Crystal record: La4RuIrAg2 (Pm)

This crystal was built from La2IrAg (P21/m; itself a constructed crystal) by replacing 50% of the Ir by Ru in an ordered pattern.

r2SCAN: meta-GGA DFT (our DFT code), gave the structure
HSE06: hybrid DFT (our DFT code), relaxed for itself
PBEsol: plane-wave DFT (our DFT code), relaxed for itself

Computing times, on virtual CPUs of a shared Intel Xeon server
Method | k-points | One run
r2SCAN (our DFT code) | 7×9×5 | 5.2 min on 1 CPU
PBEsol (our DFT code) | 7×9×5 | 3 min on 1 CPU
r2SCAN+rVV10 (VASP) | 7×9×5 | not given
HSE06 (our DFT code) | 6×7×4 | 2.3 min on 6 CPUs
HISS (our DFT code) | 6×7×4 | 2.5 min on 6 CPUs
One run is the wall time to compute the 8-atom cell from scratch, at fixed geometry with those k-points, plus any analysis of its bands, orbitals and charges, which differs between methods.

HSE06 tends to make a metal's bands too wide and its moments too large, so a GGA is often nearer to measurement. The density of states is a broadened average over interpolated bands, and can be 20% or more from the value at the Fermi level itself.

Property | r2SCAN | HSE06 | PBEsol
Formation energy (eV/atom) | −0.466 | −0.471 | −0.376
Volume per atom (Å³) | 26.74 | 27.06 | 25.41
Bulk modulus (GPa) | n/a | n/a | 57
Density of states within 0.4 eV of E_F (states/eV per atom) | 0.64 | 0.54 | 0.68
Shear modulus (GPa) | n/a | n/a | 16
Debye temperature from elasticity (K) | n/a | n/a | 157

It has no band gap in r2SCAN. It has none in HSE06 or HISS either.

At 0 K, r2SCAN finds no imaginary vibration at the zone centre.

The crystal is monoclinic (Pm). Its primitive cell in JSON:
{"lattice_angstrom": [[6.2458, 0.0, -0.0796], [0.0, 4.3733, 0.0], [-3.0795, 0.0, 7.8721]], "species": ["Ag", "Ag", "La", "La", "La", "La", "Ru", "Ir"], "fractional": [[0.6575, 0.75, 0.5331], [0.345, 0.25, 0.4656], [0.2126, 0.75, 0.1595], [0.781, 0.25, 0.8415], [0.2496, 0.75, 0.7306], [0.7514, 0.25, 0.2671], [0.699, 0.75, 0.0437], [0.304, 0.25, 0.9589]]}